Relaxed structures from a DFT study of these cases:
- an O vacancy near the interface of amorphous HfO2 on amorphous InGaZn4O7
- an O vacancy with added F near the interface of amorphous HfO2 on amorphous InGaZn4O7

They can include metastable forms and reference structures, such as a clean host or a free molecule. Learned potentials proposed many of the starting structures, and made any amorphous part.

A periodic cell (FGa11Hf40In11O156Zn44, charge +1), relaxed in r2SCAN:
263
Lattice="11 0 0 0 11 0 0 0 26.5684" pbc="T T T"
O 4.396 8.607 0.138
O 10.947 7.109 0.556
O 2.953 6.466 0.66
In 1.472 2.504 0.855
O 6.784 8.963 0.897
O 9.713 9.492 0.863
Zn 0.148 10.781 1.048
Zn 7.344 7.1 1.107
O 6.175 5.546 1.314
Zn 5.899 1.783 1.422
Zn 2.851 8.36 1.427
O 1.864 9.963 1.444
O 1.292 4.47 1.471
O 5.166 10.967 1.537
In 7.989 10.512 1.575
O 10.858 1.56 2.024
Zn 4.424 6.007 1.962
Zn 3.318 0.043 2.159
Zn 10.163 7.926 2.173
O 7.795 1.438 2.308
O 2.615 1.841 2.488
Zn 5.55 9.124 2.477
O 5.39 3.237 2.569
O 8.903 4.121 2.656
Zn 6.925 4.349 2.68
Ga 9.3 2.356 2.758
O 8.422 7.252 2.785
O 4.237 7.808 2.857
Zn 1.476 5.183 3.205
O 3.451 5.427 3.613
O 7.046 9.946 3.566
Zn 0.979 1.834 3.733
In 3.729 3.208 3.728
O 0.112 6.499 3.659
O 10.259 9.166 3.891
O 3.954 10.595 4.029
In 9.046 5.698 4.105
Zn 5.77 0.225 4.342
O 1.716 3.53 4.422
Zn 8.207 8.678 4.441
O 9.956 1.874 4.501
O 7.098 4.864 4.605
Ga 3.626 7.072 4.564
O 2.184 8.352 4.567
Zn 10.139 10.935 4.688
Ga 0.398 7.955 4.764
O 5.022 2.061 5.029
O 1.24 0.283 5.144
Ga 2.72 10.024 5.191
Zn 6.364 3.356 5.466
O 8.252 7.19 5.678
O 5.032 7.376 5.703
Zn 1.036 4.693 5.871
O 10.04 4.96 5.859
Zn 6.521 6.143 6.048
Zn 9.558 3.062 6.081
O 8.915 10.388 6.085
O 2.345 6.087 6.287
O 5.997 10.815 6.343
O 0.072 7.96 6.57
Ga 1.154 1.329 6.696
Zn 4.657 1.262 6.741
O 7.777 2.4 6.723
Zn 5.354 8.971 6.738
Ga 7.674 0.478 6.888
O 0.453 2.993 6.893
O 5.416 4.546 6.879
O 3.281 9.47 6.901
In 9.472 6.579 7.31
O 2.842 1.105 7.433
Zn 3.735 5.298 7.408
Zn 10.199 9.597 7.382
Zn 1.943 7.628 7.577
O 0.061 0.348 7.827
O 7.717 5.467 8.038
O 6.342 8.273 8.335
O 5.278 2.009 8.437
In 6.643 3.618 8.401
Ga 2.658 10.434 8.481
Zn 0.737 3.986 8.593
O 7.704 0.186 8.683
O 10.768 5.656 8.717
O 2.701 4.105 8.797
O 9.409 8.431 8.777
O 1.418 9.095 8.847
O 3.49 6.854 8.851
Zn 3.365 2.326 9.201
Zn 4.63 8.305 9.432
Ga 0.286 1.02 9.545
In 6.762 6.412 9.623
O 4.206 10.198 9.577
Zn 5.667 0.613 9.697
O 10.899 2.752 9.838
In 7.648 9.306 9.761
O 2.078 0.755 9.891
O 5.442 4.79 10.054
Zn 8.316 1.236 10.25
In 10.912 9.03 10.338
O 7.493 2.982 10.446
In 3.38 5.413 10.401
Ga 10.279 5.986 10.435
O 10.029 0.118 10.538
O 8.438 6.081 10.899
O 5.999 7.922 10.866
O 4.258 1.929 10.97
O 6.911 10.992 11.047
O 0.458 7.197 11.125
Zn 5.641 3.29 11.406
O 8.905 8.882 11.477
In 3.388 10.864 11.518
Zn 0.566 3.133 11.604
Zn 8.521 4.17 11.636
O 10.44 4.663 11.741
O 2.328 4.301 11.856
O 1.598 9.748 11.889
O 3.663 6.745 12.127
Zn 2.029 7.88 12.179
Zn 9.43 10.589 12.327
Zn 2.915 2.481 12.458
Zn 8.302 7.36 12.535
Ga 5.13 7.828 12.618
O 4.767 9.662 12.607
Zn 6.59 10.577 12.873
O 0.927 1.831 12.963
O 5.037 3.932 13.187
Zn 0.232 5.615 13.233
O 3.751 0.904 13.426
O 6.564 6.914 13.389
O 8.382 0.686 13.5
O 8.178 3.971 13.523
Zn 3.294 5.053 13.571
Zn 1.12 10.783 13.664
O 1.405 7.049 13.81
Zn 6.464 4.985 13.92
O 9.525 6.637 13.926
O 10.327 9.848 13.878
F 6.424 1.979 14.205
O 7.105 9.441 14.318
Ga 8.348 2.341 14.411
O 2.769 3.184 14.39
Zn 10.784 8.078 14.435
Zn 4.125 10.182 14.571
O 10.856 4.336 14.692
O 4.546 8.079 14.7
Hf 4.531 2.286 14.841
O 2.256 9.572 14.806
Hf 0.865 2.582 14.997
Hf 8.763 10.298 15.25
Hf 9.21 5.242 15.435
O 3.061 5.676 15.447
O 1.23 0.721 15.498
O 9.815 1.844 15.484
Hf 2.605 7.643 15.475
Hf 6.508 7.787 15.53
O 7.201 5.805 15.614
O 4.717 0.632 16.026
O 8.089 3.599 16.126
O 4.963 3.744 16.147
O 8.515 8.304 16.057
O 0.676 7.892 16.231
O 7.602 0.6 16.326
O 10.265 10.003 16.564
O 1.717 3.256 16.78
Hf 1.347 10.245 16.861
O 5.378 6.603 17.038
O 5.935 9.122 16.981
Hf 3.265 4.607 17.171
O 9.761 6.014 17.184
O 2.935 8.8 17.195
Hf 8.762 2.027 17.404
Hf 6.532 4.72 17.434
Hf 10.072 8.059 17.468
Hf 5.906 0.082 17.599
O 1.962 0.682 18.071
O 10.194 3.499 18.157
Hf 4.489 7.947 18.204
O 10.253 0.99 18.329
O 2.934 6.264 18.296
O 7.286 3.015 18.415
Hf 0.919 2.283 18.52
O 4.841 4.333 18.538
O 0.276 9.413 18.668
O 7.637 0.478 18.815
O 7.637 5.845 18.771
O 8.691 8.707 18.881
O 4.808 9.92 18.925
O 5.131 1.519 19.178
O 2.313 3.821 19.167
Hf 9.513 5.114 19.243
O 0.289 6.877 19.354
Hf 9.407 10.59 19.589
O 5.62 7.447 19.846
Hf 4.185 3.239 20.101
Hf 1.829 5.685 20.094
Hf 7.648 7.708 20.297
Hf 7.215 2.039 20.363
Hf 1.068 8.764 20.381
O 0.677 2.003 20.536
O 8.632 3.689 20.496
O 2.409 10.305 20.546
Hf 4.368 10.984 20.518
O 2.758 7.567 20.624
O 10.95 4.677 20.743
O 9.005 1.155 20.822
O 8.985 6.438 20.942
O 5.879 3.439 21.123
O 10.898 10.353 21.072
O 3.352 1.663 21.183
O 3.539 4.97 21.197
O 8.367 9.535 21.26
O 6.201 0.492 21.359
Hf 10.068 2.744 21.574
Hf 4.682 7.408 21.688
Hf 1.605 0.697 21.859
O 4.701 9.473 21.882
O 10.957 7.997 22.074
O 6.71 8.015 22.162
O 1.397 5.944 22.323
Hf 10.207 5.901 22.49
O 5.74 5.904 22.629
O 7.777 2.496 22.675
Hf 6.577 10.06 22.724
O 10.844 1.149 22.947
Hf 9.888 9.871 22.863
O 1.714 3.24 22.957
Hf 6.538 4.086 22.991
O 1.659 9.723 23.019
Hf 2.933 4.667 23.147
O 10.286 3.941 23.212
O 8.265 5.492 23.437
O 3.564 7.299 23.374
Hf 1.533 7.712 23.477
O 4.618 3.493 23.64
O 8.279 10.883 23.56
O 2.366 0.99 23.799
O 8.838 8.266 23.782
Hf 7.106 7.086 24.095
O 5.718 0.581 24.203
Hf 0.533 2.457 24.502
O 10.948 6.712 24.482
O 6.041 8.887 24.504
Hf 7.744 1.512 24.65
O 10.786 9.668 24.74
Hf 4.06 1.888 24.854
Zn 9.139 4.14 24.918
O 2.45 5.678 24.859
O 7.192 3.588 24.981
Hf 1.851 10.424 25.028
O 9.537 2.084 25.101
O 5.598 6.104 25.245
O 2.139 8.402 25.304
Hf 3.912 7.152 25.475
O 2.398 2.912 25.592
Hf 9.846 8.095 25.649
O 10.979 4.099 25.746
O 3.671 0.03 25.777
O 8.184 6.997 25.908
O 0.812 0.881 26.053
Hf 5.557 10.176 26.063
O 7.267 0.391 26.314
Zn 5.91 4.398 26.271
O 5.124 2.594 26.37
Hf 1.089 5.637 26.407

A periodic cell (FGa11Hf40In11O156Zn44, charge +1), relaxed in r2SCAN:
263
Lattice="11 0 0 0 11 0 0 0 26.5684" pbc="T T T"
O 4.395 8.614 0.128
O 2.959 6.469 0.649
O 10.951 7.118 0.554
In 1.48 2.517 0.851
O 6.777 8.972 0.91
O 9.717 9.498 0.877
Zn 7.339 7.112 1.113
Zn 0.154 10.789 1.053
O 6.176 5.553 1.317
Zn 5.898 1.799 1.438
Zn 2.861 8.366 1.431
O 1.296 4.48 1.478
O 1.868 9.968 1.456
O 5.175 10.981 1.528
In 7.989 10.517 1.582
O 10.86 1.575 2.023
Zn 4.421 6.007 1.964
Zn 3.327 0.056 2.15
Zn 10.165 7.926 2.179
O 7.795 1.445 2.311
O 2.627 1.855 2.48
Zn 5.541 9.142 2.497
O 5.394 3.251 2.586
O 8.9 4.125 2.673
Zn 6.926 4.367 2.692
Ga 9.299 2.361 2.768
O 8.422 7.255 2.786
O 4.24 7.803 2.861
Zn 1.466 5.174 3.226
O 3.446 5.426 3.615
O 7.049 9.954 3.578
Zn 0.983 1.835 3.716
In 3.729 3.216 3.739
O 0.108 6.504 3.654
O 10.256 9.17 3.913
O 3.988 10.573 4.007
In 9.045 5.705 4.119
Zn 5.788 0.232 4.372
O 1.714 3.521 4.447
Zn 8.202 8.671 4.436
O 9.952 1.872 4.511
O 7.092 4.877 4.622
Ga 3.633 7.062 4.577
O 2.189 8.346 4.575
Zn 10.126 10.936 4.71
Ga 0.401 7.95 4.768
O 5.025 2.054 5.027
O 1.266 0.292 5.09
Ga 2.735 10.027 5.164
Zn 6.357 3.359 5.459
O 8.266 7.195 5.676
O 5.043 7.383 5.713
Zn 1.039 4.678 5.924
O 10.041 4.953 5.865
Zn 9.552 3.06 6.093
Zn 6.521 6.141 6.082
O 8.895 10.399 6.114
O 2.356 6.08 6.292
O 6.005 10.842 6.383
Ga 1.174 1.34 6.639
O 0.081 7.929 6.575
O 7.761 2.419 6.735
Zn 5.36 8.985 6.742
Zn 4.661 1.293 6.753
Ga 7.683 0.503 6.935
O 0.442 2.979 6.929
O 5.352 4.51 6.872
O 3.294 9.496 6.882
In 9.464 6.561 7.321
O 2.844 1.133 7.407
Zn 10.191 9.553 7.355
Zn 3.705 5.293 7.466
Zn 1.976 7.637 7.556
O 0.115 0.272 7.715
O 7.632 5.519 7.982
In 6.593 3.642 8.395
O 6.344 8.346 8.358
O 5.228 2.023 8.482
Ga 2.656 10.448 8.457
Zn 0.623 3.872 8.711
O 10.691 5.569 8.733
O 7.696 0.268 8.755
O 9.414 8.389 8.763
O 1.472 9.063 8.85
O 2.587 4.133 8.874
O 3.495 6.882 8.859
Zn 3.305 2.346 9.178
Ga 0.231 0.911 9.443
Zn 4.623 8.352 9.454
Zn 5.741 0.542 9.582
In 6.721 6.45 9.602
O 4.199 10.251 9.582
O 2.03 0.754 9.837
O 10.648 2.579 9.811
In 7.717 9.338 9.771
O 5.339 4.878 10.036
In 10.954 8.941 10.314
Zn 8.293 1.351 10.434
O 7.363 3.094 10.397
In 3.271 5.473 10.436
O 10.089 10.883 10.41
Ga 10.274 5.908 10.463
O 8.423 6.117 10.875
O 6.021 7.961 10.87
O 4.053 2.094 11.011
O 6.877 0.019 11.089
O 0.506 7.109 11.106
Zn 5.552 3.34 11.329
O 8.881 8.885 11.517
In 3.331 10.965 11.508
Zn 8.401 4.252 11.604
O 10.4 4.53 11.711
Zn 10.793 2.616 11.761
O 1.584 9.766 11.917
O 2.257 4.547 12.068
O 3.679 6.792 12.136
Zn 2.052 7.923 12.197
Zn 9.426 10.62 12.275
O 9.075 1.595 12.355
Zn 2.728 2.636 12.369
Zn 8.306 7.356 12.539
O 4.649 9.63 12.548
Ga 5.13 7.843 12.581
Zn 6.422 10.439 12.798
O 1.025 1.77 12.957
Zn 0.515 5.436 13.077
O 5.146 3.919 13.185
O 3.883 0.916 13.408
O 6.553 6.992 13.425
O 8.152 4.111 13.531
Zn 3.433 5.098 13.597
Zn 1.056 10.799 13.684
O 1.389 7.077 13.8
O 9.56 6.64 13.869
O 10.208 9.94 13.899
F 6.671 1.703 13.963
Ga 8.506 2.371 13.965
Zn 6.45 5.061 13.984
O 7.158 9.603 14.298
O 2.904 3.135 14.392
Zn 10.751 8.088 14.366
O 10.858 4.201 14.594
Zn 4.101 10.241 14.579
Hf 4.731 2.282 14.707
O 4.54 8.174 14.724
O 2.22 9.668 14.847
Hf 1.066 2.627 14.995
O 9.478 1.542 15.249
Hf 9.257 5.253 15.346
O 3.104 5.714 15.427
Hf 2.598 7.683 15.439
Hf 8.779 10.286 15.413
O 1.055 0.778 15.567
O 7.25 5.864 15.614
Hf 6.505 7.824 15.552
O 4.775 0.709 16.009
O 5.063 3.776 16.057
O 8.487 8.326 16.101
O 8.182 3.695 16.181
O 0.668 7.927 16.178
O 7.545 0.502 16.472
O 10.274 9.973 16.668
O 1.79 3.292 16.783
Hf 1.347 10.248 16.885
O 5.394 6.606 17.017
O 5.902 9.129 17.008
Hf 3.346 4.628 17.149
O 9.807 6.002 17.099
O 2.935 8.794 17.178
Hf 8.723 2.054 17.298
Hf 6.6 4.725 17.394
Hf 10.143 7.989 17.518
Hf 5.862 0.099 17.649
O 1.958 0.693 18.082
O 10.232 3.501 18.088
Hf 4.488 7.95 18.201
O 10.197 1.014 18.298
O 2.957 6.259 18.291
O 7.259 2.943 18.365
Hf 0.91 2.297 18.519
O 4.881 4.309 18.501
O 7.692 5.839 18.727
O 0.397 9.34 18.675
O 7.56 0.399 18.931
O 8.757 8.69 18.908
O 4.755 9.912 18.963
O 5.109 1.518 19.195
O 2.32 3.829 19.171
Hf 9.572 5.12 19.191
O 0.207 6.759 19.231
Hf 9.373 10.616 19.586
O 5.635 7.435 19.837
Hf 4.193 3.257 20.091
Hf 1.816 5.685 20.076
Hf 7.666 7.707 20.298
Hf 7.221 2.032 20.35
O 8.653 3.667 20.423
Hf 1.115 8.842 20.438
O 0.65 2.019 20.521
Hf 4.378 0.007 20.555
O 2.746 7.574 20.606
O 2.415 10.361 20.589
O 10.954 4.675 20.748
O 8.997 1.148 20.847
O 8.975 6.417 20.942
O 5.892 3.45 21.112
O 10.885 10.384 21.065
O 3.355 1.703 21.189
O 3.536 4.984 21.19
O 8.355 9.538 21.273
O 6.189 0.526 21.41
Hf 10.035 2.762 21.578
Hf 4.692 7.4 21.681
Hf 1.6 0.768 21.873
O 4.716 9.467 21.884
O 10.958 7.994 22.056
O 6.715 8.002 22.162
O 1.396 5.943 22.314
Hf 10.201 5.91 22.485
O 5.735 5.901 22.634
O 7.819 2.537 22.669
Hf 6.597 10.051 22.721
O 1.702 3.214 22.932
Hf 9.899 9.886 22.865
O 10.84 1.162 22.962
Hf 6.53 4.088 22.989
O 1.621 9.723 23.004
Hf 2.915 4.653 23.137
O 10.287 3.956 23.218
O 8.264 5.498 23.445
O 3.565 7.318 23.364
Hf 1.532 7.706 23.476
O 4.607 3.493 23.633
O 8.287 10.9 23.557
O 2.388 0.985 23.798
O 8.841 8.279 23.782
Hf 7.109 7.092 24.102
O 5.722 0.602 24.224
Hf 0.517 2.474 24.512
O 10.945 6.726 24.478
O 6.057 8.903 24.502
Hf 7.746 1.516 24.656
O 2.441 5.689 24.84
O 10.779 9.689 24.752
Hf 4.066 1.891 24.863
Zn 9.127 4.157 24.916
O 7.178 3.587 24.98
Hf 1.846 10.432 25.02
O 9.533 2.103 25.118
O 5.6 6.115 25.248
O 2.138 8.412 25.296
Hf 3.911 7.159 25.467
O 2.389 2.931 25.577
O 10.972 4.117 25.749
Hf 9.847 8.108 25.652
O 3.666 0.037 25.785
O 8.185 7.011 25.913
O 0.817 0.891 26.053
Hf 5.559 10.186 26.067
O 7.283 0.391 26.313
Zn 5.907 4.407 26.276
O 5.109 2.61 26.388
Hf 1.092 5.646 26.41

A periodic cell (FGa11Hf40In11O156Zn44, charge +1), relaxed in r2SCAN:
263
Lattice="11 0 0 0 11 0 0 0 26.5684" pbc="T T T"
O 4.407 8.562 0.078
O 2.938 6.405 0.628
O 10.937 7.106 0.587
In 1.486 2.543 0.821
O 9.7 9.499 0.912
O 6.74 8.967 0.956
Zn 7.321 7.115 1.142
Zn 0.114 10.808 1.079
O 1.884 9.972 1.22
O 6.163 5.549 1.323
Zn 5.877 1.778 1.45
O 1.218 4.48 1.439
Zn 2.862 8.345 1.396
O 5.157 10.961 1.528
In 7.957 10.505 1.622
O 10.844 1.582 2.013
Zn 4.41 5.999 1.978
Zn 3.298 0.043 2.099
Zn 10.139 7.912 2.213
O 7.781 1.444 2.313
O 2.613 1.845 2.437
O 5.381 3.239 2.585
Zn 5.497 9.133 2.554
O 8.884 4.128 2.67
Zn 6.911 4.355 2.703
Ga 9.281 2.364 2.775
O 8.393 7.259 2.801
O 4.174 7.794 2.843
Zn 1.434 5.172 3.184
O 3.417 5.402 3.582
O 7.005 9.958 3.605
Zn 0.964 1.83 3.696
In 3.709 3.204 3.731
O 0.086 6.506 3.655
O 10.237 9.178 3.921
O 3.937 10.57 3.971
In 9.016 5.708 4.127
Zn 5.728 0.227 4.401
O 1.687 3.515 4.399
O 9.93 1.875 4.512
O 2.153 8.362 4.545
Zn 8.175 8.71 4.497
O 7.07 4.872 4.621
Ga 3.552 7.016 4.612
Zn 10.107 10.945 4.729
Ga 0.377 7.951 4.776
O 4.987 2.053 5.035
O 1.244 0.299 5.07
Ga 2.708 10.028 5.164
Zn 6.342 3.349 5.467
O 8.248 7.196 5.676
O 5.018 7.386 5.667
Zn 1.022 4.684 5.873
O 10.023 4.954 5.86
Zn 9.53 3.06 6.107
Zn 6.487 6.144 6.072
O 8.84 10.376 6.094
O 2.361 6.09 6.183
O 5.943 10.838 6.399
Ga 1.16 1.348 6.623
O 0.073 7.938 6.585
O 7.731 2.407 6.728
Zn 4.637 1.325 6.785
O 5.32 4.492 6.845
Zn 5.277 8.954 6.785
Ga 7.634 0.49 6.927
O 0.448 3 6.897
O 3.235 9.479 6.886
In 9.441 6.566 7.318
O 2.818 1.108 7.393
Zn 3.686 5.311 7.436
Zn 10.159 9.567 7.355
Zn 1.968 7.681 7.538
O 0.049 0.31 7.676
O 7.61 5.521 7.95
In 6.534 3.669 8.414
O 6.242 8.342 8.375
O 5.168 2.033 8.541
Ga 2.633 10.464 8.489
O 7.637 0.27 8.745
Zn 0.632 3.919 8.672
O 10.687 5.609 8.726
O 3.441 6.887 8.732
O 9.344 8.408 8.743
O 2.585 4.14 8.868
O 1.412 9.11 8.856
Zn 3.266 2.357 9.243
Ga 0.205 0.959 9.402
Zn 5.702 0.509 9.581
In 6.711 6.498 9.555
Zn 4.524 8.306 9.606
O 4.148 10.242 9.64
O 10.615 2.636 9.732
O 2.002 0.815 9.828
In 7.665 9.363 9.804
O 5.321 4.926 9.938
In 10.87 8.978 10.285
Zn 8.206 1.37 10.435
O 7.31 3.137 10.424
In 3.28 5.537 10.396
O 10.061 10.95 10.377
Ga 10.243 5.939 10.452
O 8.399 6.147 10.858
O 6.193 8.056 10.878
O 6.847 0.037 11.098
O 3.99 2.096 11.138
O 0.441 7.164 11.109
Zn 5.49 3.406 11.346
O 3.711 7.318 11.547
O 8.936 8.948 11.509
In 3.339 0.018 11.585
Zn 8.35 4.313 11.629
Zn 10.657 2.659 11.659
O 10.376 4.581 11.716
O 1.565 9.876 11.934
O 2.308 4.697 12.053
Zn 2.01 8.011 12.104
O 9.012 1.621 12.324
Zn 9.498 10.686 12.268
Zn 2.601 2.688 12.38
Zn 8.288 7.435 12.506
Ga 5.178 7.952 12.504
O 4.749 9.769 12.634
Zn 6.489 10.653 12.914
O 0.777 1.832 12.951
O 5.085 4.357 12.954
Zn 0.639 5.457 12.987
O 6.544 7.07 13.4
O 8.15 4.129 13.572
O 3.457 0.826 13.687
O 1.465 7.112 13.723
Zn 1.157 10.826 13.677
Zn 3.447 4.839 13.793
F 6.753 1.48 13.888
Ga 8.38 2.346 13.933
Zn 6.446 5.105 13.941
O 9.47 6.768 13.924
O 10.231 9.99 13.907
O 2.5 3.174 14.257
Zn 10.816 8.106 14.317
O 7.191 9.567 14.33
O 10.879 4.461 14.61
Zn 4.107 10.1 14.564
O 4.522 8.101 14.72
Hf 0.602 2.633 14.885
O 2.146 9.573 14.907
O 9.617 1.766 15.203
Hf 9.223 5.342 15.35
Hf 2.578 7.602 15.437
Hf 8.809 10.211 15.424
O 1.371 0.858 15.52
Hf 3.403 1.803 15.547
O 3.071 5.656 15.505
Hf 6.511 7.828 15.502
O 7.204 5.876 15.602
O 4.635 0.31 16.16
O 4.555 3.311 16.156
O 0.665 7.743 16.175
O 8.523 8.329 16.165
O 8.145 3.757 16.263
O 7.642 0.52 16.459
O 1.834 3.128 16.646
O 10.42 9.949 16.567
Hf 1.452 10.202 16.88
O 5.402 6.541 17.026
O 5.999 9.047 17.049
Hf 3.345 4.564 17.203
O 9.764 6.008 17.175
O 2.957 8.725 17.198
Hf 8.725 2.109 17.357
Hf 6.697 4.828 17.525
Hf 10.193 8.002 17.52
Hf 5.939 0.016 17.666
O 2.135 0.74 17.948
O 10.292 3.477 17.987
O 10.267 0.986 18.242
Hf 4.532 7.898 18.208
O 3.035 6.263 18.41
Hf 0.96 2.272 18.48
O 7.358 3.032 18.5
O 4.975 4.323 18.505
O 0.481 9.36 18.634
O 7.738 5.903 18.833
O 7.661 0.492 18.953
O 2.452 3.754 19.034
O 8.831 8.726 18.953
O 4.833 9.857 18.976
O 5.106 1.473 19.14
Hf 9.703 5.109 19.208
O 0.271 6.818 19.297
Hf 9.441 10.669 19.618
O 5.679 7.423 19.861
Hf 4.269 3.183 20.057
Hf 1.899 5.639 20.077
Hf 7.733 7.678 20.302
O 0.807 1.841 20.44
O 0.241 4.429 20.394
Hf 1.134 8.766 20.407
Hf 7.35 2.081 20.467
O 8.822 3.706 20.49
Hf 4.426 10.982 20.544
O 2.473 10.286 20.594
O 2.759 7.528 20.759
O 9.152 1.223 20.885
O 9.091 6.417 20.977
O 5.933 3.486 21.097
O 10.951 10.326 21.063
O 3.438 1.654 21.242
O 3.454 4.809 21.235
O 8.409 9.565 21.307
O 6.259 0.503 21.358
Hf 10.334 2.837 21.52
Hf 4.731 7.425 21.703
Hf 1.674 0.677 21.917
O 4.772 9.475 21.903
O 0.03 8.014 22.098
O 6.782 7.992 22.168
O 1.31 5.864 22.327
O 5.728 5.907 22.614
O 7.646 2.466 22.7
Hf 6.662 10.043 22.684
O 1.488 3.044 22.778
Hf 10.033 6.132 22.753
O 10.854 1.066 22.947
Hf 9.973 9.876 22.866
Hf 6.441 4.072 23.043
O 10.219 4.092 23.106
Hf 2.728 4.482 23.118
O 1.669 9.708 23.089
O 3.649 7.397 23.418
O 8.171 5.458 23.546
Hf 1.627 7.66 23.456
O 4.52 3.464 23.611
O 8.322 10.803 23.628
O 8.999 8.035 23.689
O 2.366 0.958 23.875
Hf 7.081 7.1 24.135
O 5.726 0.605 24.215
Hf 0.489 2.349 24.53
O 6.164 8.933 24.5
Hf 7.707 1.471 24.638
O 0.016 6.728 24.58
O 2.433 5.669 24.765
O 10.753 9.702 24.8
Hf 4.071 1.851 24.867
Zn 9.115 4.074 24.869
O 7.145 3.523 25.019
O 9.523 2.071 25.066
Hf 1.865 10.364 25.128
O 5.62 6.061 25.241
O 2.11 8.332 25.328
O 2.365 2.969 25.481
Hf 3.912 7.076 25.476
O 10.971 4.09 25.673
Hf 9.873 8.117 25.708
O 3.697 0.009 25.798
O 8.161 7.111 25.934
O 0.817 0.901 26.077
Hf 5.576 10.154 26.084
O 7.272 0.38 26.33
Zn 5.907 4.365 26.323
O 5.041 2.6 26.417
Hf 1.068 5.647 26.356
